Relaxed structures: Pna21 ZnSiN2(100) on C2/m HgCdO2(100)

2 cells of ZnSiN2(100) on 3 of HgCdO2(100), with [010] along [001]; the film is strained by +3.5% and +3.5% in the plane and −1.8% along its normal. The learned potential PET-MAD placed the film on the substrate, for up to three pairs of terminations. DFT then relaxed up to 6 Å on each side of the interface, with the rest of the substrate held and the rest of the film rigid, and the same atoms of each slab alone.

The interface (24 Cd, 24 Hg, 56 N, 48 O, 28 Si and 28 Zn atoms), relaxed in r2SCAN+rVV10:
208
Lattice="0 6.4658 0 -10.3898 0 0 0 0 53.76" pbc="T T F"
O -8.657 3.6 7.069
O -5.194 3.6 7.069
O -1.731 3.6 7.069
Hg -8.657 5.488 7.593
Hg -5.194 5.488 7.593
Hg -1.73 5.488 7.593
Cd -6.927 2.368 7.701
Cd -3.464 2.368 7.701
Cd 0 2.368 7.701
O -8.659 0.922 8.144
O -5.196 0.922 8.144
O -1.732 0.922 8.144
O -6.926 2.713 9.945
O -3.463 2.713 9.945
O 0.001 2.713 9.945
Cd -8.659 1.331 10.48
Cd -5.196 1.331 10.48
Cd -1.732 1.331 10.48
Hg -6.926 4.574 10.558
Hg -3.463 4.574 10.558
Hg 0 4.574 10.558
O -6.928 6.443 11.151
O -3.465 6.443 11.151
O -0.002 6.443 11.151
O -8.658 1.889 12.72
O -5.195 1.889 12.72
O -1.732 1.889 12.72
Cd -6.926 0.526 13.406
Cd -3.463 0.526 13.406
Cd 0 0.526 13.406
Hg -8.658 3.759 13.406
Hg -5.195 3.759 13.406
Hg -1.732 3.759 13.406
O -8.658 5.628 14.091
O -5.195 5.628 14.091
O -1.732 5.628 14.091
O -6.926 1.137 15.634
O -3.463 1.137 15.634
O 0 1.137 15.634
Hg -6.926 3.007 16.32
Hg -3.463 3.007 16.32
Hg 0 3.007 16.32
Cd -8.658 6.24 16.32
Cd -5.195 6.24 16.32
Cd -1.732 6.24 16.32
O -6.926 4.877 17.005
O -3.463 4.877 17.005
O 0 4.877 17.005
O -8.658 0.385 18.548
O -5.195 0.385 18.548
O -1.732 0.385 18.548
Hg -8.658 2.255 19.234
Hg -5.195 2.255 19.234
Hg -1.732 2.255 19.234
Cd -6.926 5.488 19.234
Cd -3.463 5.488 19.234
Cd 0 5.488 19.234
O -8.658 4.125 19.919
O -5.195 4.125 19.919
O -1.732 4.125 19.919
O -6.926 6.099 21.462
O -3.463 6.099 21.462
O 0 6.099 21.462
Hg -6.926 1.503 22.148
Hg -3.463 1.503 22.148
Hg 0 1.503 22.148
Cd -8.658 4.736 22.148
Cd -5.195 4.736 22.148
Cd -1.732 4.736 22.148
O -6.926 3.373 22.833
O -3.463 3.373 22.833
O 0 3.373 22.833
O -8.693 5.249 24.394
O -5.164 5.244 24.392
O -1.736 5.349 24.472
Hg -8.733 0.66 24.972
Hg -5.133 0.656 24.971
Cd -6.928 3.85 24.979
Cd -3.391 3.902 25.075
Cd -0.077 3.929 25.092
Hg -1.722 0.684 25.329
O -8.794 2.544 25.527
O -5.074 2.535 25.536
O -1.714 2.505 26.118
O -6.948 4.287 27.148
O -10.375 4.407 27.426
O -3.505 4.358 27.369
Cd -8.617 3.003 27.737
Hg -6.936 6.181 27.678
O -6.937 1.64 27.796
Cd -5.288 3.018 27.765
Hg -3.73 6.173 28.09
Hg -10.121 6.184 28.262
Cd -1.741 3.275 28.355
O -4.064 1.529 28.859
O -9.775 1.568 29.013
N -7.024 4.822 30.318
N -1.839 4.773 30.277
Si -3.814 1.751 30.507
Si -9.106 1.751 30.571
N -2.094 1.958 30.572
N -7.415 1.924 30.68
Zn -8.917 4.915 30.698
Zn -3.776 4.896 30.695
N -4.743 3.157 31.003
Zn -6.537 0.141 31.1
Zn -1.315 0.108 31.133
N -9.928 3.207 31.122
Si -6.557 3.366 31.129
Si -1.307 3.387 31.205
N -4.381 0.299 31.324
N -9.632 0.275 31.371
N -6.954 3.528 32.875
N -1.802 3.532 32.89
Si -9.092 0.111 33.044
Si -3.893 0.122 33.019
Zn -3.91 3.35 33.001
Zn -9.048 3.354 33.022
N -7.333 6.401 33.135
N -2.128 6.401 33.105
N -4.72 5.163 33.635
Si -6.502 4.983 33.744
N -9.923 5.156 33.662
Zn -6.512 1.724 33.774
Zn -1.301 1.722 33.794
Si -1.306 4.984 33.755
N -9.591 1.561 33.913
N -4.39 1.561 33.903
N -6.992 4.791 35.422
N -1.797 4.791 35.422
Zn -9.096 4.967 35.529
Zn -3.901 4.967 35.529
Si -9.089 1.748 35.581
Si -3.895 1.748 35.581
N -7.314 1.931 35.686
N -2.119 1.931 35.686
N -9.908 3.17 36.214
N -4.713 3.17 36.214
Si -6.489 3.353 36.32
Si -1.294 3.353 36.32
Zn -6.498 0.134 36.368
Zn -1.303 0.134 36.368
N -9.585 0.309 36.477
N -4.39 0.309 36.477
N -6.987 3.547 37.988
N -1.792 3.547 37.988
Si -9.089 0.12 38.146
Si -3.894 0.12 38.146
Zn -9.094 3.366 38.098
Zn -3.9 3.366 38.098
N -7.314 6.406 38.249
N -2.119 6.406 38.249
N -9.908 5.163 38.778
N -4.713 5.163 38.778
Zn -6.496 1.737 38.936
Zn -1.301 1.737 38.936
Si -6.49 4.986 38.887
Si -1.296 4.986 38.887
N -9.587 1.558 39.046
N -4.392 1.558 39.046
N -6.992 4.791 40.554
N -1.797 4.791 40.554
Si -9.089 1.748 40.714
Si -3.895 1.748 40.714
Zn -9.096 4.967 40.661
Zn -3.901 4.967 40.661
N -7.314 1.931 40.818
N -2.119 1.931 40.818
N -9.908 3.17 41.346
N -4.713 3.17 41.346
Zn -6.498 0.134 41.501
Zn -1.303 0.134 41.501
Si -6.489 3.353 41.452
Si -1.294 3.353 41.452
N -9.585 0.309 41.609
N -4.39 0.309 41.609
N -6.989 3.537 43.132
N -1.794 3.537 43.132
Zn -9.105 3.376 43.247
Zn -3.91 3.376 43.247
Si -9.109 0.12 43.285
Si -3.914 0.12 43.285
N -7.325 6.403 43.386
N -2.13 6.403 43.386
N -9.929 5.16 43.886
N -4.734 5.16 43.886
Zn -6.465 1.699 43.973
Zn -1.27 1.699 43.973
Si -6.482 4.995 43.989
Si -1.287 4.995 43.989
N -9.558 1.586 44.144
N -4.364 1.586 44.144
N -7.016 4.792 45.7
N -1.821 4.792 45.7
Si -9.135 1.673 45.893
Si -3.941 1.673 45.893
N -7.335 1.889 46.009
N -2.14 1.889 46.009
Zn -9.107 4.999 45.955
Zn -3.913 4.999 45.955
Si -6.38 3.279 46.185
Si -1.185 3.279 46.185
N -9.934 3.171 46.368
N -4.739 3.171 46.368
Zn -6.31 0.163 46.469
Zn -1.115 0.163 46.469
N -9.62 0.263 46.677
N -4.426 0.263 46.677

The strained slab of Pna21 ZnSiN2(100) alone (56 N, 28 Si and 28 Zn atoms), relaxed in r2SCAN+rVV10:
112
Lattice="0 6.4658 0 -10.3898 0 0 0 0 30.24" pbc="T T F"
N -7.04 4.817 6.959
N -1.845 4.817 6.959
Zn -8.928 4.916 7.175
Zn -3.733 4.916 7.175
N -7.35 1.907 7.261
N -2.155 1.907 7.261
Si -8.991 1.8 7.44
Si -3.796 1.8 7.44
N -9.95 3.185 7.625
N -4.755 3.185 7.624
Zn -6.521 0.082 7.674
Zn -1.326 0.082 7.674
Si -6.551 3.405 7.736
Si -1.356 3.405 7.736
N -9.623 0.287 7.936
N -4.428 0.287 7.936
N -6.969 3.491 9.489
N -1.774 3.491 9.488
Si -9.088 0.083 9.644
Si -3.893 0.083 9.644
Zn -9.061 3.379 9.664
Zn -3.866 3.379 9.664
N -7.342 6.379 9.75
N -2.147 6.379 9.75
N -9.932 5.138 10.246
N -4.737 5.138 10.246
Si -6.519 4.955 10.348
Si -1.324 4.955 10.348
Zn -6.509 1.698 10.384
Zn -1.314 1.698 10.384
N -9.591 1.541 10.505
N -4.396 1.541 10.505
N -6.996 4.766 12.027
N -1.801 4.766 12.027
Zn -9.1 4.942 12.134
Zn -3.905 4.942 12.134
Si -9.094 1.723 12.186
Si -3.899 1.723 12.186
N -7.318 1.905 12.29
N -2.123 1.905 12.29
N -9.912 3.145 12.819
N -4.717 3.145 12.819
Si -6.493 3.328 12.924
Si -1.298 3.328 12.924
Zn -6.502 0.109 12.973
Zn -1.307 0.109 12.973
N -9.589 0.283 13.082
N -4.394 0.283 13.082
N -6.991 3.522 14.593
N -1.797 3.522 14.593
Zn -9.098 3.341 14.703
Zn -3.904 3.341 14.703
Si -9.093 0.095 14.751
Si -3.898 0.095 14.751
N -7.318 6.381 14.854
N -2.123 6.381 14.854
N -9.912 5.138 15.382
N -4.717 5.138 15.382
Zn -6.5 1.712 15.541
Zn -1.305 1.712 15.541
Si -6.494 4.961 15.492
Si -1.3 4.961 15.492
N -9.591 1.533 15.65
N -4.396 1.533 15.65
N -6.996 4.766 17.159
N -1.801 4.766 17.159
Si -9.094 1.723 17.319
Si -3.899 1.723 17.319
Zn -9.1 4.942 17.266
Zn -3.905 4.942 17.266
N -7.318 1.905 17.423
N -2.123 1.905 17.423
N -9.912 3.145 17.951
N -4.717 3.145 17.951
Zn -6.502 0.109 18.105
Zn -1.307 0.109 18.105
Si -6.493 3.328 18.057
Si -1.298 3.328 18.057
N -9.589 0.283 18.214
N -4.394 0.283 18.214
N -6.993 3.512 19.737
N -1.798 3.512 19.737
Si -9.113 0.095 19.89
Si -3.918 0.095 19.89
Zn -9.109 3.351 19.852
Zn -3.914 3.351 19.852
N -7.329 6.378 19.991
N -2.134 6.378 19.991
N -9.933 5.135 20.491
N -4.738 5.135 20.491
Zn -6.468 1.674 20.578
Zn -1.274 1.674 20.578
Si -6.486 4.97 20.594
Si -1.291 4.97 20.594
N -9.562 1.56 20.748
N -4.368 1.56 20.748
N -7.02 4.767 22.305
N -1.825 4.767 22.305
Si -9.139 1.648 22.497
Si -3.945 1.648 22.497
N -7.339 1.864 22.614
N -2.144 1.864 22.614
Zn -9.111 4.974 22.559
Zn -3.917 4.974 22.559
Si -6.384 3.253 22.79
Si -1.189 3.253 22.79
N -9.938 3.145 22.973
N -4.743 3.145 22.973
Zn -6.314 0.138 23.074
Zn -1.119 0.138 23.074
N -9.624 0.238 23.282
N -4.429 0.238 23.282
